Crystal record: Rb2ZnGeSe4 (P4/nbm)

Rb2ZnGeSe4 was modelled from Rb2ZnGeSe4 (I-42m; itself a constructed crystal) by rearranging the Zn and Ge atoms into a pattern of space group P4/nbm.

Method
The geometry is from HSE06 (VASP, 500 eV cutoff) under symmetry constraints. Values from r2SCAN (VASP) and the machine-learned potential PET-OMAD-S follow a separate relaxation.

Computing times, on virtual CPUs of a shared Intel Xeon server
Method | k-points | One run
HSE06 (VASP) | 3×2×2 | 5.3 min on 16 CPUs
r2SCAN (VASP) | 4×3×3 | 3.6 min on 6 CPUs
LAK (VASP) | 4×3×3 | 4.8 min on 4 CPUs
HSE03 (VASP) | 2×2×2 | 2.5 min on 16 CPUs
PET-OMAD-S | n/a | under 1 s on 1 CPU
One run is the wall time to compute the 16-atom cell from scratch, at fixed geometry with those k-points, plus any analysis of its bands, orbitals and charges, which differs between methods. Semilocal runs correct the energies, forces and stresses of HSE06 (VASP) for a coarse k-mesh, and a single run's time leaves them out.

The HSE06 k-mesh is coarse, which can put its gap about 0.05 eV off.

Structure
The crystal is tetragonal (P4/nbm). Its primitive cell in fractional coordinates:
a, b, c = 6.667, 8.362, 8.362 Å; α, β, γ = 90°, 90°, 90°
Zn 0 0 0
Zn 0 0.5 0.5
Ge 0.5 0.5 0.5
Ge 0.5 0 0
Se 0.7356 0.8484 0.8484
Se 0.2644 0.3484 0.3484
Se 0.2644 0.1516 0.8484
Se 0.7356 0.6516 0.3484
Se 0.2644 0.6516 0.6516
Se 0.7356 0.1516 0.1516
Se 0.2644 0.8484 0.1516
Se 0.7356 0.3484 0.6516
Rb 0 0.5 0
Rb 0.5 0 0.5
Rb 0 0 0.5
Rb 0.5 0.5 0

Properties
Band gap (eV): HSE06 gives 2.40, r2SCAN gives 1.67
Formation energy (eV/atom): HSE06 gives −0.908, r2SCAN gives −0.953, PET-OMAD-S gives −0.787
Volume per atom (Å³): HSE06 gives 29.13, r2SCAN gives 28.52, PET-OMAD-S gives 27.24
Bulk modulus (GPa): PET-OMAD-S gives 23
Harmonic-mean electron mass (m_e): r2SCAN gives 0.542

In HSE06 the gap is indirect; the valence edge is mainly Se p.

Stability
At 0 K, PET-OMAD-S finds no imaginary vibration in a supercell of 32 atoms. In HSE06 another ordering, of space group I-42m, lies 10 meV/atom lower.